Relaxed crystal structures

Sm2NiMnO6 (P21/c), relaxed in r2SCAN+U:
{"group": "P2_1/c", "cell": {"a": 5.329, "b": 5.534, "c": 9.278, "beta": 124.91}, "sites": [["Sm", "4e", 0.2349, 0.0595, 0.7494], ["Ni", "2a", 0, 0, 0], ["Mn", "2d", 0.5, 0, 0.5], ["O", "4e", 0.1666, 0.1953, 0.4547], ["O", "4e", 0.2588, 0.7142, 0.4518], ["O", "4e", 0.3473, 0.0237, 0.2584]]}

NaNiAsO4 (R-3), relaxed in r2SCAN+U:
{"group": "R-3", "cell": {"a": 4.956, "c": 26.404}, "sites": [["Na", "6c", 0, 0, 0.2872], ["Ni", "6c", 0, 0, 0.1644], ["As", "6c", 0, 0, 0.4336], ["O", "6c", 0, 0, 0.371], ["O", "18f", 0.0008, 0.344, 0.1209]]}

Na3Ni2SbO6 (C2/m), relaxed in r2SCAN+U:
{"group": "C2/m", "cell": {"a": 5.309, "b": 9.191, "c": 5.605, "beta": 108.34}, "sites": [["Sb", "2a", 0, 0, 0], ["Ni", "4g", 0, 0.3338, 0], ["Na", "2d", 0, 0.5, 0.5], ["Na", "4h", 0, 0.1751, 0.5], ["O", "8j", 0.2272, 0.1591, 0.205], ["O", "4i", 0.751, 0, 0.2053]]}

KNiMnSbO6 (P6322), relaxed in r2SCAN+U:
{"group": "P6_322", "cell": {"a": 5.157, "c": 12.763}, "sites": [["K", "2a", 0, 0, 0], ["Ni", "2b", 0, 0, 0.25], ["Sb", "2c", "1/3", "2/3", 0.25], ["Mn", "2d", "1/3", "2/3", 0.75], ["O", "12i", 0.3552, 0.0101, 0.1701]]}

KNi2Al2SbSi2O12 (C2), relaxed in r2SCAN+U:
{"group": "C2", "cell": {"a": 5.363, "b": 9.343, "c": 10.116, "beta": 99.55}, "sites": [["K", "2a", 0, 0.5, 0], ["Sb", "2b", 0, 0.0005, 0.5], ["Ni", "2b", 0, 0.3445, 0.5], ["Ni", "2b", 0, 0.6647, 0.5], ["Si", "4c", 0.067, 0.1656, 0.2147], ["Al", "4c", 0.0694, 0.8325, 0.2168], ["O", "4c", 0.9943, 0.0057, 0.1651], ["O", "4c", 0.3231, 0.2161, 0.167], ["O", "4c", 0.3419, 0.7752, 0.1641], ["O", "4c", 0.1182, 0.165, 0.3864], ["O", "4c", 0.1278, 0.838, 0.3969], ["O", "4c", 0.1579, 0.5058, 0.404]]}

NaNi2Al2SbSi2O12 (P-1), relaxed in r2SCAN+U:
{"group": "P-1", "cell": {"a": 5.307, "b": 5.318, "c": 9.793, "alpha": 95.68, "beta": 94.75, "gamma": 120.32}, "sites": [["Na", "1e", 0.5, 0.5, 0], ["Sb", "1b", 0, 0, 0.5], ["Ni", "2i", 0.6587, 0.3371, 0.5001], ["Si", "2i", 0.8962, 0.2197, 0.2028], ["Al", "2i", 0.2281, 0.8859, 0.2034], ["O", "2i", 0.9498, 0.9549, 0.1522], ["O", "2i", 0.1285, 0.5213, 0.153], ["O", "2i", 0.5614, 0.1321, 0.154], ["O", "2i", 0.9568, 0.2798, 0.3804], ["O", "2i", 0.2837, 0.9521, 0.3909], ["O", "2i", 0.6552, 0.6491, 0.3998]]}

KNi2Al2Ge2SbO12 (P-1), relaxed in r2SCAN+U:
{"group": "P-1", "cell": {"a": 5.42, "b": 5.424, "c": 10.417, "alpha": 94.59, "beta": 94.61, "gamma": 120.33}, "sites": [["K", "1e", 0.5, 0.5, 0], ["Sb", "1b", 0, 0, 0.5], ["Ni", "2i", 0.6565, 0.3366, 0.4999], ["Ge", "2i", 0.902, 0.2354, 0.2159], ["Al", "2i", 0.2357, 0.9033, 0.2208], ["O", "2i", 0.9638, 0.9642, 0.1645], ["O", "2i", 0.1444, 0.5543, 0.1657], ["O", "2i", 0.5528, 0.1442, 0.1661], ["O", "2i", 0.96, 0.2887, 0.3943], ["O", "2i", 0.2846, 0.9591, 0.3966], ["O", "2i", 0.6603, 0.6583, 0.4082]]}

NaNi2Al2Ge2SbO12 (P-1), relaxed in r2SCAN+U:
{"group": "P-1", "cell": {"a": 5.349, "b": 5.354, "c": 9.912, "alpha": 94.93, "beta": 94.88, "gamma": 120.29}, "sites": [["Na", "1e", 0.5, 0.5, 0], ["Sb", "1b", 0, 0, 0.5], ["Ni", "2i", 0.6574, 0.3363, 0.4999], ["Ge", "2i", 0.8956, 0.2286, 0.199], ["Al", "2i", 0.2298, 0.8966, 0.2043], ["O", "2i", 0.9349, 0.9349, 0.1475], ["O", "2i", 0.1596, 0.5468, 0.1489], ["O", "2i", 0.5466, 0.159, 0.1491], ["O", "2i", 0.9573, 0.2865, 0.387], ["O", "2i", 0.2828, 0.9564, 0.3894], ["O", "2i", 0.6566, 0.6546, 0.4023]]}

NaNi2Al2Ge2SbO12 (C2), relaxed in r2SCAN+U:
{"group": "C2", "cell": {"a": 5.36, "b": 9.238, "c": 9.867, "beta": 99.72}, "sites": [["Na", "2a", 0, 0.5016, 0], ["Ni", "2b", 0, -0.0029, 0.5], ["Sb", "2b", 0, 0.3449, 0.5], ["Ni", "2b", 0, 0.6608, 0.5], ["Ge", "4c", 0.0658, 0.1698, 0.2007], ["Al", "4c", 0.0701, 0.8335, 0.2043], ["O", "4c", 0.9418, 0.0016, 0.1525], ["O", "4c", 0.3561, 0.195, 0.1508], ["O", "4c", 0.3546, 0.8069, 0.1442], ["O", "4c", 0.1201, 0.1761, 0.39], ["O", "4c", 0.146, 0.8276, 0.3898], ["O", "4c", 0.1397, 0.4948, 0.3988]]}

NaNi2Al2Ge2SbO12 (R3), relaxed in r2SCAN+U:
{"group": "R3", "cell": {"a": 5.014, "c": 26.671}, "sites": [["Ni", "3a", 0, 0, 0.079], ["Al", "3a", 0, 0, 0.1781], ["Na", "3a", 0, 0, 0.3139], ["Ge", "3a", 0, 0, 0.4274], ["Ni", "3a", 0, 0, 0.57], ["Sb", "3a", 0, 0, 0.6773], ["Al", "3a", 0, 0, 0.8256], ["Ge", "3a", 0, 0, 0.9249], ["O", "9b", 0.6723, -0.0134, 0.1292], ["O", "9b", 0.2927, 0.983, 0.3811], ["O", "9b", 0.6804, 0.9361, 0.6254], ["O", "9b", 0.2706, 0.9629, 0.8748]]}
